Relaxed point defects in BaAg2Te2 (Pnma)

Each is one defect in a periodic cell, named by the atoms that it adds and removes. Nearby atoms may have rearranged, and its site needn't be the most stable one. Unless it was free, the lattice is the bulk crystal's, which may come from another functional.

One interstitial H atom (Ag24Ba12HTe24, charge +1), relaxed in r2SCAN:
61
Lattice="-11.0226 0 0 0 0 -11.9012 0 -13.8952 0" pbc="T T T"
Te -7.217 -12.767 -11.758
Te -7.567 -8.11 -11.655
Te -7.577 -3.517 -11.661
Ag -10.705 -12.755 -11.266
Ag -10.396 -8.114 -11.334
Ag -10.404 -3.508 -11.327
H -8.786 -12.785 -11.027
Ag -6.095 -10.318 -10.882
Ag -6.112 -5.809 -10.948
Ag -6.079 -1.325 -10.886
Te -10.793 -10.445 -9.676
Te -10.818 -5.812 -9.676
Te -10.79 -1.181 -9.676
Ba -2.838 -12.75 -9.581
Ba -2.717 -8.099 -9.622
Ba -2.715 -3.516 -9.631
Ba -8.236 -12.774 -8.196
Te -5.326 -10.452 -8.155
Ba -8.23 -8.128 -8.243
Te -5.314 -5.809 -8.19
Ba -8.228 -3.539 -8.238
Te -5.315 -1.187 -8.155
Ag -0.621 -10.41 -6.931
Ag -0.588 -5.789 -6.913
Ag -0.619 -1.127 -6.93
Ag -4.875 -12.763 -6.476
Ag -4.866 -8.117 -6.526
Ag -4.845 -3.51 -6.514
Te -2.042 -12.725 -6.192
Te -2.032 -8.091 -6.231
Te -2.012 -3.473 -6.242
Te -9.003 -10.474 -5.707
Te -8.984 -5.844 -5.698
Te -8.994 -1.217 -5.708
Ag -6.171 -10.422 -5.376
Ag -6.154 -5.809 -5.39
Ag -6.158 -1.21 -5.366
Ag -10.423 -12.803 -5.028
Ag -10.428 -8.155 -5.023
Ag -10.419 -3.542 -5.009
Te -5.773 -12.76 -3.731
Ba -2.745 -10.37 -3.707
Te -5.706 -8.125 -3.728
Ba -2.787 -5.794 -3.694
Te -5.689 -3.502 -3.721
Ba -2.738 -1.206 -3.703
Ba -8.321 -10.387 -2.314
Te -0.205 -8.105 -2.257
Ba -8.299 -5.818 -2.299
Te -0.205 -3.509 -2.251
Ba -8.321 -1.234 -2.321
Te -0.123 -12.757 -2.21
Ag -4.336 -12.749 -1.389
Ag -4.93 -8.109 -0.97
Ag -4.933 -3.503 -0.955
Ag -0.653 -10.387 -0.607
Ag -0.654 -5.808 -0.577
Ag -0.647 -1.224 -0.605
Te -3.486 -5.806 -0.276
Te -3.484 -1.194 -0.256
Te -3.488 -10.413 -0.242

One interstitial H atom (Ag24Ba12HTe24, charge -1), relaxed in r2SCAN:
61
Lattice="-11.0226 0 0 0 0 -11.9012 0 -13.8952 0" pbc="T T T"
Te -7.463 -12.663 -11.668
Te -7.54 -8.061 -11.685
Te -7.472 -3.446 -11.671
Ag -10.318 -12.685 -11.363
Ag -10.374 -8.1 -11.333
Ag -10.334 -3.507 -11.347
Ag -6.073 -10.333 -10.962
Ag -6.075 -5.768 -10.978
Ag -6.046 -1.104 -10.991
Te -10.454 -1.14 -9.753
Te -10.791 -10.409 -9.673
Te -10.806 -5.799 -9.673
Ba -2.792 -12.802 -9.621
Ba -2.726 -8.135 -9.63
Ba -2.808 -3.502 -9.621
H -2.58 -1.199 -8.849
Ba -8.224 -8.089 -8.274
Ba -8.238 -12.73 -8.222
Te -5.305 -10.427 -8.2
Te -5.322 -5.791 -8.202
Ba -8.24 -3.44 -8.22
Te -5.54 -1.148 -8.165
Ag -1.251 -1.198 -7.57
Ag -0.592 -10.436 -6.932
Ag -0.588 -5.834 -6.921
Ag -4.813 -12.793 -6.523
Ag -4.878 -8.106 -6.548
Ag -4.826 -3.409 -6.536
Te -1.975 -12.755 -6.21
Te -2.037 -8.133 -6.232
Te -1.984 -3.515 -6.205
Te -8.967 -10.387 -5.697
Te -8.966 -5.788 -5.693
Te -9.095 -1.136 -5.661
Ag -6.128 -10.446 -5.406
Ag -6.124 -5.762 -5.401
Ag -6.3 -1.152 -5.35
Ag -10.418 -8.086 -5.022
Ag -10.376 -12.677 -4.935
Ag -10.377 -3.49 -4.948
Te -5.687 -12.733 -3.735
Ba -2.779 -10.442 -3.69
Te -5.698 -8.107 -3.747
Ba -2.774 -5.808 -3.679
Te -5.683 -3.472 -3.738
Ba -2.73 -1.175 -3.717
Ba -8.269 -10.399 -2.306
Te -0.174 -8.1 -2.26
Ba -8.265 -5.742 -2.301
Ba -8.308 -1.126 -2.289
Te -0.208 -12.724 -2.216
Te -0.194 -3.464 -2.218
Ag -4.845 -12.792 -0.998
Ag -4.898 -8.161 -0.997
Ag -4.859 -3.558 -0.993
Ag -0.622 -10.398 -0.581
Ag -0.61 -5.793 -0.593
Ag -0.602 -1.149 -0.471
Te -3.453 -10.451 -0.295
Te -3.443 -5.873 -0.291
Te -3.432 -1.218 -0.326

One interstitial H atom (Ag24Ba12HTe24, atomic moments summing to 0.7 μB), loosely relaxed in r2SCAN:
61
Lattice="-11.0226 0 0 0 0 -11.9012 0 -13.8952 0" pbc="T T T"
Te -7.489 -12.696 -11.706
Te -7.539 -8.061 -11.685
Te -7.495 -3.426 -11.7
Ag -10.323 -12.674 -11.406
Ag -10.334 -3.524 -11.393
Ag -10.373 -8.101 -11.344
Ag -6.109 -10.359 -10.957
Ag -6.103 -5.749 -10.976
Ag -6.082 -1.105 -10.942
Te -10.486 -1.146 -9.804
Te -10.803 -10.418 -9.681
Te -10.809 -5.786 -9.684
Ba -2.708 -12.778 -9.604
Ba -2.714 -8.142 -9.642
Ba -2.744 -3.532 -9.605
H -2.359 -1.187 -8.48
Ba -8.197 -12.68 -8.269
Ba -8.221 -8.074 -8.276
Ba -8.2 -3.471 -8.267
Te -5.288 -10.428 -8.205
Te -5.311 -5.788 -8.207
Te -5.383 -1.157 -8.168
Ag -0.912 -1.215 -7.376
Ag -0.581 -10.458 -6.904
Ag -0.584 -5.848 -6.911
Ag -4.823 -12.76 -6.514
Ag -4.868 -8.106 -6.55
Ag -4.851 -3.458 -6.514
Te -1.998 -12.754 -6.171
Te -2.031 -8.148 -6.237
Te -2.019 -3.546 -6.178
Te -9.212 -1.122 -5.8
Te -8.954 -10.353 -5.722
Te -8.962 -5.77 -5.718
Ag -6.121 -10.432 -5.401
Ag -6.128 -5.79 -5.389
Ag -6.347 -1.156 -5.449
Ag -10.376 -12.61 -4.956
Ag -10.42 -8.059 -5.027
Ag -10.395 -3.504 -4.967
Te -5.752 -12.768 -3.756
Te -5.757 -3.442 -3.754
Ba -2.794 -10.443 -3.677
Te -5.696 -8.111 -3.736
Ba -2.787 -5.843 -3.672
Ba -2.798 -1.192 -3.683
Ba -8.355 -1.124 -2.351
Ba -8.297 -10.389 -2.313
Te -0.193 -8.107 -2.261
Ba -8.298 -5.759 -2.313
Te -0.23 -12.724 -2.246
Te -0.226 -3.473 -2.245
Ag -4.856 -12.802 -1.022
Ag -4.89 -8.144 -0.972
Ag -4.871 -3.517 -1.019
Ag -0.651 -10.398 -0.58
Ag -0.634 -5.807 -0.595
Ag -0.622 -1.153 -0.538
Te -3.48 -10.466 -0.276
Te -3.467 -5.828 -0.28
Te -3.447 -1.207 -0.254
